Relaxed surfaces of Bi2Te2SeO10 (C2/c)

Miller indices refer to the conventional cell with roughly a = 15.9 Å, b = 7.5 Å, c = 8.1 Å, beta = 112.5°. A slab's termination, or an adsorbate's site, needn't be the most stable one. Unless it was free, the lattice is the bulk crystal's, which may come from another functional.

A (310) slab (12 Bi, 60 O, 6 Se and 12 Te atoms), relaxed in r2SCAN:
90
Lattice="8.178 0 0 -3.0343 13.7027 0 0 0 26.1253" pbc="T T F"
O 4.094 4.419 6.973
O 0.206 7.239 7.634
O 3.508 13.248 7.628
Bi 5.843 5.766 7.747
O 4.179 7.404 7.755
Bi 5.392 1.399 7.897
O 2.887 9.745 7.883
Te 5.264 12.595 7.941
O 0.939 0.538 8.273
O 6.846 3.802 8.279
O 5.578 9.662 8.266
Te 3.099 4.37 8.544
Se 4.125 8.892 8.491
Te 1.099 11.733 8.562
O 1.027 13.662 8.781
O 3.485 2.53 8.932
O -0.729 11.642 9.007
Se 0.094 7.434 9.238
O 4.582 5.113 9.45
O 0.854 2.921 9.717
O -1.337 6.611 9.66
O 4.935 12.12 9.744
O 6.389 1.605 9.751
O 0.01 8.993 9.777
Te 7.231 3.29 10.048
Bi 2.068 1.138 10.077
O 1.331 6.757 10.095
O 4.059 8.709 10.142
O 1.866 11.414 10.213
Bi -1.911 10.492 10.552
Bi 3.054 12.848 11.443
O -0.784 12.042 11.749
O 0.211 1.142 11.793
Bi 2.212 8.586 11.834
O 4.215 0.767 11.99
O 2.765 2.932 11.993
Te 5.195 6.278 12.128
O 3.36 6.725 12.1
O 4.327 11.184 12.144
O 5.454 3.168 12.42
O 5.996 7.94 12.452
Se 4.096 2.259 12.681
Te 1.168 5.357 12.744
O 0.222 9.765 13.043
O 1.868 11.897 13.011
O -0.683 5.09 13.115
O 0.962 7.222 13.083
Se 0.123 1.026 13.444
Te 0.017 11.631 13.382
O 6.943 0.117 13.705
O 3.366 9.048 13.673
O 5.036 5.804 13.981
O -2.176 10.263 14.025
Te 4.168 10.709 13.997
O 1.453 0.353 14.132
O 0.004 2.517 14.135
O 4.008 2.143 14.332
Bi -1.027 8.402 14.291
O 1.968 4.946 14.376
Bi 6.308 4.139 14.682
Bi 3.096 6.495 15.573
O -0.682 5.574 15.912
Bi 2.151 2.146 16.049
O 5.304 8.278 15.984
O -0.147 10.231 16.03
Te 2.132 13.697 16.077
O 1.174 7.995 16.348
O 3.365 0.364 16.409
O 6.008 1.68 16.374
O 4.427 4.867 16.381
O 2.521 10.376 16.465
O 4.78 11.875 16.675
Se 1.091 9.553 16.888
O 1.914 5.345 17.118
O 0.734 0.755 17.193
O 0.157 3.325 17.345
Te 0.086 5.254 17.564
Se 5.238 8.095 17.635
Te -1.915 12.617 17.581
O 2.517 13.185 17.846
O 3.28 2.746 17.852
O 3.784 7.325 17.859
Bi 7.005 1.886 18.229
Te 4.099 4.392 18.185
O 6.475 7.242 18.242
O 5.184 9.583 18.37
Bi 3.519 11.221 18.378
O 5.854 3.74 18.498
O 0.979 9.749 18.491
O 5.269 12.568 19.152

A (31-1) slab (12 Bi, 60 O, 6 Se and 12 Te atoms), relaxed in r2SCAN:
90
Lattice="9.8259 0 0 -1.2871 11.1383 0 0 0 27.6296" pbc="T T F"
Te 1.077 4.711 7.315
O 5.331 7.142 7.448
O -0.346 3.56 7.56
O 0.373 6.228 8.146
O 1.306 1.129 8.607
O 2.232 3.949 8.621
O 8.316 8.631 8.632
Bi 7.987 6.475 8.663
Te 3.112 1.527 8.8
Se 4.741 7.389 8.933
O 5.086 3.892 9.14
O 4.268 8.942 9.244
O 3.36 6.516 9.258
O 8.712 0.034 9.356
O 2.398 10.988 9.442
Bi 9.369 2.075 9.46
Bi 1.695 8.932 9.886
O 7.655 4.421 9.965
O 5.969 6.98 10.002
O 6.752 1.996 10.213
Se 6.267 3.564 10.239
Te 7.984 9.599 10.211
O 3.001 2.265 10.539
Bi 3.037 4.533 10.607
O 8.766 6.879 10.617
O -0.053 9.973 10.671
O 0.784 4.636 10.874
Te 4.292 10.662 11.449
O 0.009 1.538 11.708
O 5.586 4.021 11.68
O 1.354 7.258 11.735
O 2.754 9.512 11.668
Te -0.035 5.947 11.91
O 4.846 0.863 12.536
O 4.232 6.642 12.655
Bi 2.665 1.066 12.783
O 5.214 9.65 12.762
O 2.838 3.253 12.954
Te 6.021 7.097 12.972
O 8.519 3.49 13.12
Se 9.094 1.943 13.15
O 7.781 0.998 13.419
O 8.066 9.377 13.379
Bi 2.535 7.701 13.609
O 6.677 5.531 13.831
O 1.862 5.607 13.799
Bi 6.004 3.437 14.021
O 0.757 10.14 14.211
O 0.473 1.761 14.251
O 0.019 7.648 14.51
Se -0.555 9.196 14.479
Te 2.518 4.041 14.658
O 5.701 7.885 14.676
Bi 5.874 10.073 14.846
O 3.325 1.488 14.868
O 4.306 4.496 14.974
O 3.692 10.276 15.094
Te 8.574 5.191 15.72
O 7.185 3.88 15.895
O 2.952 7.117 15.95
O 8.529 9.601 15.921
O 5.785 1.626 15.962
Te 4.247 0.476 16.181
O 7.755 6.502 16.756
O 8.592 1.166 16.958
O -0.227 4.259 17.013
Bi 5.502 6.605 17.023
O 5.538 8.873 17.091
Te 0.554 1.539 17.418
Se 2.272 7.574 17.391
O 1.787 9.142 17.416
O 2.57 4.158 17.628
Bi 6.844 2.207 17.743
O 0.884 6.718 17.665
O 6.141 0.15 18.188
Bi -0.83 9.063 18.169
O -0.173 11.104 18.273
O 4.271 2.196 18.386
O 5.179 4.622 18.371
O 3.453 7.246 18.49
Se 3.797 3.749 18.696
Te 5.427 9.612 18.83
O 0.222 2.507 18.997
Bi 0.552 4.664 18.966
O 6.306 7.189 19.008
O 7.233 10.009 19.022
O 8.166 4.911 19.483
O 8.885 7.578 20.07
O 3.207 3.996 20.181
Te 7.461 6.427 20.314

A (110) slab (8 Bi, 40 O, 4 Se and 8 Te atoms), relaxed in r2SCAN with the first 24 atoms held:
60
Lattice="8.178 0 0 -3.0343 8.3719 0 0 0 28.5536" pbc="T T F"
Se 3.099 4.513 11.537
O -1.063 5.99 11.646
O 2.244 0.841 12.126
O 1.754 3.893 12.265
O -0.195 1.816 12.539
O 4.444 4.28 12.464
Te 6.145 1.808 13
Bi 5.241 6.759 13.158
O 6.333 0.038 13.685
Te 2.056 1.311 13.964
O 0.852 6.49 14.048
O 3.894 0.94 14.239
O -1.785 5.262 14.315
O -1.776 8.084 14.505
Te 0.054 4.891 14.589
O 3.955 6.164 14.869
Bi 2.012 7.815 15.395
Te 4.143 4.394 15.554
O 2.304 4.386 16.015
O 5.843 1.922 16.089
O 0.355 2.309 16.289
O -0.134 5.361 16.428
O 3.173 0.212 16.907
Se 7.188 1.689 17.017
O 1.088 0.284 7.551
O 3.519 1.656 7.69
O 6.816 1.366 7.796
Te -0.012 8.257 8.001
Te 4.564 8.112 8.324
Bi 5.212 2.112 9.068
O 5.998 5.699 9.141
O 1.867 8.279 9.168
O 0.509 5.81 9.616
O 2.456 0.106 9.796
O 7.829 0.251 10.108
O 3.24 3.678 10.126
Se -0.979 5.267 10.146
O -0.96 3.621 10.31
Bi 1.007 1.912 10.654
Bi 1.052 7.643 11.131
O 3.016 6.155 11.334
O 5.335 1.312 11.379
O 7.271 0.047 17.219
O 4.953 4.89 17.175
Bi -1.977 6.931 17.423
Bi 1.102 4.29 17.9
O 3.07 2.581 18.243
Se 3.088 0.935 18.408
O 7.048 2.524 18.428
O 2.458 5.951 18.446
O -0.347 6.096 18.758
O 1.601 0.392 18.937
O 4.289 0.503 19.413
O 5.386 6.295 19.386
Bi 5.076 4.09 19.486
Te 2.69 6.462 20.23
Te -0.913 6.317 20.553
O 3.471 4.836 20.758
O -1.41 4.546 20.864
O 1.022 5.918 21.003

A (111) slab (12 Bi, 60 O, 6 Se and 12 Te atoms), relaxed in r2SCAN with the first 48 atoms held:
90
Lattice="8.9049 0 0 -0.517 11.2005 0 0 0 30.7946" pbc="T T F"
O 0.026 3.016 11.562
O 5.555 6.158 11.91
O 3.062 2.64 12.025
Se 3.187 1.026 12.346
O 2.602 8.551 12.31
O 4.75 0.518 12.486
O 8.206 5.505 12.652
O 8.325 0.12 12.849
Te 0.532 4.148 13.011
Te 4.58 5.054 13.103
O 5.692 9.082 13.265
O 5.811 3.697 13.462
O 0.362 8.684 13.628
O 2.51 0.651 13.804
Se 1.925 8.176 13.768
O 2.05 6.562 14.089
O 8.462 3.044 14.204
O 5.086 6.186 14.552
Bi 7.052 7.893 14.552
Te 8.511 0.377 14.689
O 6.783 1.132 14.972
O 2.69 8.899 15.038
Bi 4.051 11.009 15.324
O 3.338 4.379 15.418
O 7.375 9.923 15.377
Bi 6.662 3.293 15.47
O 4.448 1.97 15.822
O 8.023 5.404 15.757
Te 2.72 2.725 16.106
Bi 3.662 6.409 16.242
O 5.628 8.116 16.243
O 2.769 0.058 16.591
O -0.242 7.741 16.706
O 8.72 2.451 16.991
Se -0.117 6.127 17.027
O 1.447 5.618 17.166
O 4.902 10.605 17.332
O 5.021 5.221 17.53
Te 6.133 9.249 17.691
Te 1.277 10.154 17.784
O 2.906 2.982 17.945
O 2.508 8.798 18.143
O 6.48 2.584 18.309
Se 8.043 2.076 18.448
O 8.111 5.751 18.484
O 8.168 0.462 18.769
O 5.158 8.145 18.884
O 2.299 0.086 19.232
O 1.209 1.392 7.918
O 6.178 3.466 7.874
Te 8.613 0.37 8.226
O 3.725 3.644 9.033
O 0.85 4.715 9.034
O -0.066 10.001 8.956
Se 5.289 3.108 9.164
O 5.322 1.512 9.616
Te 1.975 6.061 9.721
O 8.351 1.333 9.83
Bi 1.577 2.693 9.855
O 0.584 7.288 10.19
O 5.969 3.826 10.547
Bi 7.31 5.752 10.734
O 6.255 10.503 10.775
Bi 0.196 9.33 10.993
O 2.381 0.287 11.098
O 7.173 8.072 11.1
O 2.167 5.19 11.322
Te 5.478 8.933 11.429
Bi 6.893 1.38 11.519
Bi 4.337 1.723 19.275
Te 5.236 5.369 19.365
O -0.358 9.113 19.473
O -0.055 2.815 19.696
O 3.54 6.23 19.695
Bi 1.612 4.973 19.801
O 4.458 3.8 20.019
Bi 3.404 8.55 20.061
O 4.744 10.477 20.248
O 1.224 7.015 20.605
Bi 0.748 0.409 20.94
O 2.879 1.769 20.965
Te -0.166 8.242 21.073
O 5.908 1.59 21.179
Se 5.424 11.194 21.63
O 1.874 4.301 21.839
O 0.959 9.588 21.761
O 6.988 10.659 21.761
Te 2.618 2.732 22.569
O 1.116 1.711 22.877
O 4.536 10.837 22.921

A (10-1) slab (12 Bi, 60 O, 6 Se and 12 Te atoms), relaxed in r2SCAN:
90
Lattice="7.6705 0 0 0 15.0323 0 0 0 27.1816" pbc="T T F"
Bi 2.802 4.823 7.712
Bi 1.034 12.339 7.712
O 1.721 2.94 8.055
O 2.114 10.456 8.055
O 4.401 6.244 8.502
O 7.104 13.76 8.502
Te 3.105 1.818 8.696
Te 0.73 9.334 8.696
O 4.135 3.439 8.775
O 7.371 10.956 8.775
O 1.416 5.818 8.899
O 2.42 13.334 8.899
O 5.363 0.67 8.987
O 6.142 8.186 8.987
Se 4.793 7.474 9.562
Se 6.712 14.99 9.562
O 0.314 0.965 9.74
O 3.521 8.481 9.74
O 6.853 4.333 10.02
O 4.653 11.85 10.02
O 2.874 1.695 10.549
O 0.962 9.212 10.549
Te 0.533 5.525 10.57
Te 3.302 13.041 10.57
O 5.153 6.754 11.02
O 6.353 14.27 11.02
O 1.74 4.222 11.162
O 2.096 11.739 11.162
Bi 5.055 4.325 11.256
Bi 6.45 11.842 11.256
Bi 1.142 2.22 11.876
Bi 2.693 9.736 11.876
O 5.651 2.314 12.125
O 5.855 9.83 12.125
O 2.101 7.099 12.31
O 1.734 14.615 12.31
O 6.68 4.918 12.639
O 4.826 12.434 12.639
Te 4.409 1.05 12.702
Te 7.097 8.566 12.702
O 2.991 2.266 13.125
O 0.844 9.782 13.125
O 3.957 5.308 13.31
O 7.549 12.824 13.31
Se 3.049 6.655 13.591
Se 0.786 14.172 13.591
O 7.549 0.487 13.872
O 3.957 8.003 13.872
O 0.844 3.529 14.057
O 2.991 11.045 14.057
O 4.826 0.877 14.543
Te 7.097 4.745 14.479
O 6.68 8.393 14.543
Te 4.409 12.261 14.479
O 2.101 6.212 14.871
O 1.734 13.728 14.871
O 5.855 3.481 15.056
O 5.651 10.997 15.056
Bi 2.693 3.575 15.306
Bi 1.142 11.091 15.306
Bi 6.45 1.469 15.925
Bi 5.055 8.986 15.925
O 2.096 1.572 16.02
O 1.74 9.088 16.02
O 5.153 6.557 16.162
O 6.353 14.073 16.162
Te 3.302 0.27 16.611
O 0.962 4.099 16.633
Te 0.533 7.786 16.611
O 2.874 11.615 16.633
O 4.653 1.461 17.162
O 6.853 8.978 17.162
O 3.521 4.83 17.442
O 0.314 12.346 17.442
Se 4.793 5.837 17.619
Se 6.712 13.353 17.619
O 6.142 5.125 18.194
O 5.363 12.641 18.194
O 1.416 7.493 18.283
O 2.42 15.009 18.283
O 7.371 2.355 18.406
O 4.135 9.871 18.406
Te 0.73 3.977 18.485
Te 3.105 11.493 18.485
O 4.401 7.067 18.68
O 7.104 14.583 18.68
O 2.114 2.855 19.126
O 1.721 10.371 19.126
Bi 1.034 0.972 19.469
Bi 2.802 8.488 19.469

A (21-1) slab (20 Bi, 100 O, 10 Se and 20 Te atoms), relaxed in r2SCAN:
150
Lattice="11.2124 0 0 -3.7089 16.4636 0 0 0 29.2878" pbc="T T F"
O 8.343 11.083 7.481
Te 7.644 12.787 7.589
O 7.293 7.334 7.834
O 3.717 10.07 8.181
Bi 5.974 9.954 8.254
O 6.002 12.15 8.288
O 0.115 12.106 8.686
O 1.055 9.39 8.849
O 9.571 0.497 8.857
O -1.402 7.72 8.938
Bi -0.916 10.174 9.092
O -2.598 13.427 9.064
Se 8.175 7.558 9.175
Te -0.012 13.831 9.353
O 7.741 9.103 9.728
Te 2.723 9.604 9.704
O 2.32 4.058 9.933
Te 1.33 5.621 9.995
O 1.709 14.038 10.088
O 6.213 14.551 10.12
Se 5.536 16.074 10.168
O 7.831 6.457 10.34
O 5.326 10.097 10.277
Bi 3.695 13.074 10.315
O -2.174 16.009 10.288
O 3.934 15.747 10.409
O 2.48 11.277 10.526
Bi 10.524 2.694 10.652
O 8.404 3.149 10.708
O -0.234 4.927 10.737
O 7.725 11.569 10.906
O -0.775 13.41 11.034
Bi -3.01 13.722 11.24
O 5.761 2.467 11.25
O 4.976 5.086 11.25
O -0.523 10.14 11.324
O 9.822 0.468 11.488
O 2.205 6.427 11.491
Se 1.999 0.33 11.653
O 3.613 0.635 11.704
Bi 3.809 3.284 11.65
O 1.301 1.819 11.823
Te 6.416 10.589 11.779
Te 4.819 6.808 11.895
O 5.21 12.068 12.005
Te 7.383 2.596 12.178
O 3.175 13.687 12.326
O -0.191 7.669 12.444
Te 2.223 15.352 12.542
Se -0.9 9.135 12.622
O 10.179 3.03 12.739
Bi 8.442 6.031 12.695
O 8.697 8.876 12.723
O 6.46 7.018 12.817
O 2.702 8.946 12.79
O -2.218 15.795 12.876
O 7.251 4.262 13.058
Bi 0.395 12.367 13.081
O 1.473 4.418 13.319
O -1.772 12.7 13.352
O 0.803 14.511 13.433
O 3.983 6.336 13.523
Bi 1.801 6.585 13.649
O 6.201 14.559 13.559
O 4.514 3.027 13.906
O -0.346 9.994 13.908
O 6.96 11.871 13.994
O 3.341 15.78 14.013
Se 3.106 9.783 14.147
Bi 4.93 12.814 14.085
Te 0.058 3.551 14.202
O 4.725 10.068 14.247
O 2.412 11.27 14.243
O -1.007 5.112 14.444
Te 5.992 16.239 14.355
O 8.1 6.707 14.843
Te -2.608 12.044 14.933
O 4.681 0.549 15.045
O 2.368 1.751 15.041
Se 3.987 2.036 15.14
Te 7.035 8.268 15.086
Bi -1.546 15.469 15.203
O 0.043 12.503 15.275
O -3.577 16.412 15.294
O 7.439 1.826 15.38
O 2.579 8.792 15.382
Bi 5.292 5.234 15.639
O -2.817 13.724 15.729
O 3.11 5.483 15.765
O 2.581 13.772 15.854
O 5.156 15.583 15.936
O 5.62 7.401 15.969
O -0.158 7.558 16.229
Bi 2.989 15.916 16.207
O 5.602 12.488 16.412
O 4.39 2.873 16.498
O 0.633 4.802 16.47
O 8.126 8.789 16.549
O 9.608 2.943 16.565
Bi 9.863 5.788 16.593
Se 7.993 2.684 16.666
Te 1.161 12.931 16.746
O 7.284 4.151 16.844
O 0.208 14.596 16.962
Te -0.29 9.223 17.11
O -1.826 16.215 17.282
Te 2.273 5.012 17.393
Te 0.677 1.23 17.508
O 5.792 10 17.465
Bi 3.284 8.535 17.638
O 3.48 11.184 17.583
Se 5.094 11.489 17.634
O 4.888 5.393 17.797
O 8.483 11.351 17.8
O 7.616 1.68 17.964
O 2.117 6.733 18.038
O 1.332 9.352 18.038
Bi 6.393 14.56 18.048
O 4.159 14.873 18.254
O 10.58 0.251 18.381
O 7.327 6.892 18.551
O -1.311 8.67 18.58
Bi 7.781 9.125 18.636
O 4.613 0.542 18.762
O -0.738 5.362 18.948
O -0.55 12.536 18.879
O 1.767 1.722 19.01
O 5.558 12.274 19
Bi -0.311 15.209 18.972
Se -2.152 12.208 19.12
O -2.829 13.732 19.168
O 1.674 14.244 19.2
Te 5.763 6.198 19.293
O 4.773 7.761 19.355
Te 4.37 2.215 19.584
O 10.564 2.716 19.56
Te 3.396 14.452 19.935
Se 10.13 4.261 20.113
Bi 8.009 1.645 20.195
O 5.982 14.856 20.224
O 8.495 4.099 20.35
O 6.038 2.429 20.439
O -2.478 11.322 20.43
O 3.269 16.177 20.602
Bi 1.119 1.865 21.034
O -2.618 16.133 21
O 3.376 1.75 21.107
O -0.2 4.486 21.454
Te 6.952 15.496 21.699
O 9.962 0.736 21.807

A (11-1) slab (8 Bi, 40 O, 4 Se and 8 Te atoms), relaxed in r2SCAN with the first 28 atoms held:
60
Lattice="8.9049 0 0 -2.8146 9.4141 0 0 0 27.0475" pbc="T T F"
Te -0.372 2.054 11.195
O 4.907 1.557 11.595
O 5.09 4.656 11.824
O -0.813 6.438 11.83
Bi 2.943 8.932 11.783
O 7.558 0.751 12.166
O 2.761 6.034 12.187
Te -0.999 8.24 12.281
O -0.878 3.374 12.475
O 5.002 7.331 12.459
Se 4.324 5.842 12.678
O 2.158 2.874 12.799
Bi 0.546 5.032 12.876
O 0.729 8.442 13.062
O 3.064 9.198 13.986
Bi 6.061 3.194 14.172
O 4.449 5.351 14.249
Se 2.283 2.384 14.37
O 1.606 0.895 14.588
O -1.42 4.851 14.573
Te 4.792 9.399 14.767
O 3.846 2.191 14.86
O -0.95 7.474 14.882
O 7.42 1.787 15.217
O 1.517 3.57 15.223
Bi 0.85 8.707 15.264
O 1.7 6.668 15.452
Te 6.98 6.171 15.853
O 5.837 8.339 7.443
O -0.602 5.421 8.473
Bi -0.184 8.441 8.78
O 3.977 0.779 8.879
O 4.825 6.213 8.876
Se 5.321 7.811 8.877
Te 1.143 5.258 9.057
O 4.783 3.401 9.25
O 1.331 7.083 9.509
O 4.19 8.756 9.584
Bi 6.38 4.689 9.845
O 7.359 2.623 9.9
O -2.212 7.792 9.875
Te 3.773 2.119 10.187
O 0.863 4.435 10.731
O -0.219 9.128 10.782
O 5.745 3.79 16.316
O 4.011 8.512 16.266
Te 2.835 6.106 16.86
O -0.752 5.602 17.148
O -0.086 0.433 17.172
Bi 0.227 3.536 17.203
O 5.276 1.143 17.538
O -0.397 8.884 17.464
O 1.824 4.824 17.798
Te 5.464 2.968 17.991
Se 1.286 0.414 18.17
O 1.782 2.013 18.171
O 2.63 7.447 18.168
Bi 3.977 9.198 18.267
O 7.209 2.805 18.575
O -2.044 9.3 19.604
